Relaxed surfaces of Sr6Ru3O14 (P3)

Miller indices refer to the conventional cell with roughly a = 8.9 Å, c = 5.4 Å. A slab's termination, or an adsorbate's site, needn't be the most stable one. Unless it was free, the lattice is the bulk crystal's, which may come from another functional.

A (20-21) slab (112 O, 24 Ru and 48 Sr atoms), relaxed in r2SCAN with the first 82 atoms held:
184
Lattice="13.8232 0 0 -5.6472 16.7317 0 0 0 29.5552" pbc="T T F"
Sr 7.705 2.009 12.103
Sr -0.995 7.16 12.121
Sr 4.881 10.375 12.103
Sr -3.819 15.525 12.121
Sr 2.518 6.025 12.221
Sr -0.306 14.391 12.221
Ru 3.946 1.356 12.282
Ru 12.392 4.164 12.308
Ru 1.122 9.722 12.282
Ru 9.569 12.529 12.308
Sr 9.372 5.245 12.638
O 7.233 7.095 12.593
Sr 6.548 13.611 12.638
O 4.409 15.461 12.593
O 10.335 7.864 12.903
O 7.512 16.229 12.903
O 2.292 1.143 12.994
O 10.732 3.306 12.964
O -0.531 9.509 12.994
O 7.908 11.672 12.964
O 5.401 1.789 13.217
O 2.578 10.155 13.217
O -0.394 2.867 13.387
O -3.217 11.233 13.387
O -1.583 5.437 13.815
O -4.407 13.803 13.815
O 7.649 3.837 13.946
O 2.769 4.234 13.875
O 4.825 12.203 13.946
O -0.055 12.599 13.875
O 1.592 6.805 14.29
O -1.231 15.171 14.29
Sr 5.151 4.108 14.439
Sr 2.327 12.474 14.439
O 8.196 1.118 14.456
O 5.372 9.484 14.456
Ru 9.945 7.998 14.636
Ru 7.121 16.364 14.636
O 11.387 0.755 14.69
O 4.284 6.407 14.699
O 8.563 9.121 14.69
O 1.46 14.773 14.699
Sr 1.526 2.538 15.031
O 9.21 6.423 15.033
Sr -1.297 10.903 15.031
O 6.387 14.789 15.033
Sr 5.901 0.158 15.209
Sr 11.777 3.374 15.191
Sr 3.077 8.524 15.209
Sr 8.954 11.739 15.191
Sr 6.59 7.39 15.309
Sr 3.767 15.755 15.309
Ru 8.019 2.721 15.37
Ru 2.642 5.528 15.396
Ru 5.195 11.087 15.37
Ru -0.182 13.894 15.396
O 0.306 0.094 15.68
Sr -0.379 6.61 15.726
O -2.518 8.46 15.68
Sr -3.202 14.976 15.726
O 3.408 0.862 15.991
O 0.585 9.228 15.991
O 6.365 2.508 16.081
O 0.981 4.67 16.051
O 3.541 10.874 16.081
O -1.842 13.036 16.051
O 9.474 3.154 16.305
O 6.65 11.52 16.305
O 3.679 4.232 16.475
O 0.855 12.597 16.475
O 2.489 6.802 16.903
O -0.334 15.168 16.903
O 11.721 5.202 17.033
O 6.842 5.598 16.963
O 8.898 13.568 17.033
O 4.018 13.964 16.963
O 5.665 8.17 17.378
O 2.841 16.536 17.378
O 12.268 2.483 17.544
Sr 9.223 5.473 17.526
O 9.445 10.849 17.544
Sr 6.4 13.839 17.526
O 13.346 1.357 7.841
O 8.6 1.53 7.782
O 10.522 9.722 7.841
O 5.777 9.896 7.782
O 7.298 4.051 8.161
O 4.474 12.417 8.161
O 11.021 6.755 8.287
O 8.197 15.121 8.287
Sr 10.878 1.558 8.441
Sr 8.054 9.924 8.441
O 10.03 3.769 8.713
O 7.207 12.135 8.713
Ru 13.725 0.053 8.965
Ru 10.901 8.419 8.965
Sr 8.645 5.813 9.076
Sr 4.708 8.296 9.084
Sr 5.821 14.179 9.076
Sr 1.884 16.662 9.084
Ru 8.326 2.847 9.159
Sr 12.138 4.729 9.228
Ru 5.503 11.213 9.159
Sr 9.315 13.095 9.228
O 6.694 1.942 9.841
Sr 5.531 3.943 9.85
O 6.143 6.422 9.813
O 9.237 8.175 9.755
O 3.87 10.308 9.841
Sr 2.707 12.309 9.85
O 3.319 14.788 9.813
O 6.413 16.541 9.755
O 1.092 0.388 10.239
O -1.732 8.754 10.239
O 9.349 1.414 10.35
O 6.526 9.78 10.35
O 12.5 2.886 10.755
O 8.075 4.106 10.755
O 9.676 11.252 10.755
O 5.251 12.472 10.755
O 3.563 2.65 11.069
O 0.739 11.016 11.069
O 11.335 5.452 11.236
O 8.511 13.818 11.236
Sr 1.041 2.646 11.421
Sr -1.783 11.012 11.421
O 0.209 5.02 11.49
O 4.315 7.752 11.516
O 1.275 8.13 11.483
O -2.614 13.386 11.49
O 1.491 16.118 11.516
O -1.548 16.496 11.483
Ru 5.792 6.702 11.648
Ru 2.968 15.068 11.648
Sr 11.278 1.121 11.944
Sr 8.455 9.487 11.944
O 4.978 5.085 11.96
O 2.154 13.451 11.96
Ru 3.054 0.965 17.736
Ru 0.231 9.331 17.736
O 1.667 2.15 17.835
O -1.156 10.516 17.835
O 8.434 7.798 17.96
O 5.611 16.164 17.96
Sr 13.499 0.506 18.058
O -0.731 7.873 18.126
Sr 10.675 8.872 18.058
O -3.554 16.239 18.126
Sr 5.731 3.832 18.209
Sr 2.094 4.683 18.215
Sr 2.907 12.198 18.209
Sr -0.729 13.049 18.215
Sr 9.839 1.573 18.534
Ru 12.209 4.122 18.46
Ru 6.687 6.867 18.479
Sr 7.015 9.939 18.534
Ru 9.385 12.488 18.46
Ru 3.863 15.232 18.479
O 4.466 1.41 18.671
O 1.642 9.775 18.671
Sr 3.78 8.084 18.824
Sr 0.957 16.45 18.824
O 7.439 2.152 19.208
O 10.615 3.956 19.235
O 4.942 5.974 19.154
O 4.615 10.518 19.208
O 7.791 12.321 19.235
O 2.119 14.339 19.154
O -0.145 4.484 19.318
O -2.968 12.85 19.318
O 7.633 5.522 19.466
O 4.809 13.888 19.466
O 6.468 8.012 19.993
O 3.645 16.378 19.993
O 5.714 3.509 20.9
O 2.891 11.875 20.9
Ru 6.979 2.232 20.99
Ru 4.155 10.598 20.99
O 6.358 0.596 21.219
Sr 6.17 5.934 21.221
O 3.534 8.962 21.219
Sr 3.346 14.3 21.221
O 8.289 2.663 22.004
O 5.465 11.029 22.004
